Relaxed point defects in Ba7Mo4O19 (C2/m)

Each is one defect in a periodic cell, named by the atoms that it adds and removes. Nearby atoms may have rearranged, and its site needn't be the most stable one. Unless it was free, the lattice is the bulk crystal's, which may come from another functional.

Mo in place of one Ba atom (Ba20Mo13O57, charge +4), loosely relaxed in r2SCAN:
90
Lattice="-1.6442 0 10.7361 7.1456 -8.685 0.0036 7.1456 8.685 0.0036" pbc="T T T"
Ba 7.122 -8.63 0.026
Ba 7.209 -2.871 0.022
Ba 7.165 2.796 0.02
O 7.19 -0.002 0.084
O 7.352 -5.971 0.21
Ba 9.888 -0.015 1.013
Ba 2.797 2.962 1.046
Ba 2.901 -2.954 1.079
O 2.646 0.009 1.059
O 9.682 -2.927 1.235
O 9.655 2.962 1.222
O 5.273 -4.427 1.315
O 12.538 -1.535 1.344
O 5.235 -1.406 1.389
O 5.252 1.326 1.368
O 12.438 1.541 1.405
O 5.283 4.455 1.354
Mo 6.329 -0.061 1.845
Mo 6.361 -5.734 1.868
Mo 6.321 5.74 2.035
O 7.805 4.631 2.21
O 7.799 -1.388 2.349
O 7.784 -4.436 2.37
O 7.794 1.509 2.376
O 0.692 1.276 2.602
O 7.8 7.358 2.564
Mo 2.098 -0.017 2.741
Mo 9.22 -2.907 3.016
Mo 9.189 2.829 2.987
O 10.203 4.261 3.535
Ba 5.545 -2.909 3.635
O 10.279 -1.557 3.582
O 3.026 -1.341 3.615
O 10.254 1.516 3.59
Ba 5.475 2.771 3.61
O 3.095 4.394 3.569
O 5.944 -5.826 3.676
O 5.938 -0.002 3.672
Ba 12.69 0.051 3.658
O 3.036 1.263 3.654
O 5.867 5.753 3.754
O 8.031 3.029 4.521
O 8.089 -2.888 4.573
Ba 8.382 -0.032 4.774
Ba 8.371 -5.864 4.876
Ba 8.406 5.824 4.892
Ba 4.129 -5.735 5.708
O 0.318 -0.152 5.772
Ba 4.25 -0.031 5.804
Ba 4.188 5.73 5.827
O 4.681 2.946 6.215
O 4.69 -2.952 6.293
O 12.122 0.13 6.414
O 6.527 -5.563 6.856
O 6.616 6.28 6.945
O 6.791 -0.019 6.991
O 9.631 1.316 7.021
Ba 7.259 -2.886 7.122
O 2.464 -1.535 7.106
O 9.654 -1.361 7.141
O 2.461 1.51 7.134
Ba 7.212 2.83 7.095
O 2.442 4.236 7.137
O 2.442 -4.273 7.192
Mo -0.561 -0.457 7.256
Mo 3.43 -2.864 7.725
Mo 3.463 2.839 7.675
Mo 10.533 0.01 7.864
O -0.118 0.948 8.337
O 4.977 4.677 8.301
O 4.881 -1.302 8.435
O 4.931 1.421 8.382
O 4.925 7.52 8.435
O 4.633 -6.975 8.577
Mo 6.094 -5.769 8.566
O 4.941 -4.373 8.574
Mo 6.304 -0.016 8.751
O 0.239 -1.383 8.983
Mo 6.296 5.751 8.956
O 7.477 -4.908 9.331
O 7.405 -1.373 9.332
O 7.396 1.341 9.346
O 7.508 4.512 9.263
O 3.016 -2.856 9.493
O 9.96 0.009 9.525
O 3.117 2.981 9.458
Ba 2.682 0.004 9.567
Ba 9.831 -2.936 9.807
Ba 9.773 2.933 9.819
O 5.655 5.927 10.645

Mo in place of one Ba atom (Ba20Mo13O57, charge +3, atomic moments summing to 0.9 μB), loosely relaxed in r2SCAN:
90
Lattice="-1.6442 0 10.7361 7.1456 -8.685 0.0036 7.1456 8.685 0.0036" pbc="T T T"
Ba 7.102 -8.624 0.003
Ba 7.158 2.803 0.018
O 7.186 0 0.079
O 7.353 -5.98 0.254
O 2.645 0.024 1.048
Ba 9.905 -0.003 0.997
Ba 2.818 2.979 0.996
Ba 2.873 -2.962 1.057
O 9.682 -2.917 1.229
O 9.66 2.958 1.229
O 5.267 -4.423 1.321
O 5.289 4.474 1.334
O 12.531 -1.524 1.35
O 5.225 -1.406 1.38
O 5.26 1.329 1.37
O 12.433 1.539 1.431
Mo 6.331 -0.073 1.84
Mo 6.35 -5.731 1.872
Mo 6.334 5.755 2.022
O 7.794 4.601 2.222
O 7.792 -1.381 2.331
O 7.794 -4.433 2.375
O 7.8 1.505 2.379
O 7.82 7.331 2.535
Mo 2.105 -0.011 2.731
O 0.686 1.243 2.653
Mo 9.224 -2.912 3.009
Mo 9.189 2.832 2.994
O 10.2 4.264 3.546
Ba 5.534 -2.916 3.633
O 10.272 -1.551 3.571
O 3.015 -1.332 3.635
O 3.057 1.271 3.629
O 10.254 1.52 3.602
Ba 5.481 2.783 3.603
O 3.112 4.401 3.559
O 5.958 -5.815 3.691
O 5.932 -0.008 3.67
Ba 12.685 0.044 3.691
O 5.872 5.77 3.744
O 8.019 3.029 4.521
O 8.088 -2.878 4.561
Ba 8.377 -0.035 4.778
Ba 8.396 -5.846 4.861
Ba 8.402 5.818 4.91
Ba 4.148 -5.757 5.748
O 0.303 -0.127 5.824
Ba 4.246 -0.029 5.812
Ba 4.194 5.761 5.853
O 4.668 2.941 6.221
O 4.698 -2.95 6.276
O 12.052 0.072 6.408
O 6.59 -5.544 6.82
O 6.774 -0.014 6.99
O 9.545 1.304 6.979
O 6.586 6.163 6.963
Ba 7.256 -2.879 7.131
O 2.494 -1.555 7.115
O 9.664 -1.354 7.148
O 2.451 1.516 7.129
Ba 7.2 2.844 7.094
O 2.437 4.245 7.147
O 2.427 -4.278 7.168
Mo -0.497 -0.492 7.339
Mo 3.452 -2.906 7.726
Mo 3.447 2.846 7.688
Mo 10.571 0.069 7.797
O 4.9 -1.322 8.443
O 4.914 1.408 8.393
O 4.939 4.599 8.374
O 4.573 -6.952 8.463
Mo 6.183 -5.817 8.525
O 4.909 -4.433 8.53
O -0.169 1.095 8.524
O 4.954 7.452 8.469
Mo 6.3 -0.01 8.755
Mo 6.261 5.741 8.92
O 0.28 -1.374 8.976
O 7.434 -4.794 9.333
O 7.414 -1.354 9.342
O 7.389 1.352 9.347
O 7.501 4.519 9.255
O 3.021 -2.876 9.491
O 10.03 0.023 9.498
O 3.07 2.95 9.468
Ba 2.694 -0.012 9.564
Ba 9.852 -2.855 9.776
Ba 9.799 2.927 9.793
Ba 5.568 -2.908 10.719
O 5.686 5.938 10.657
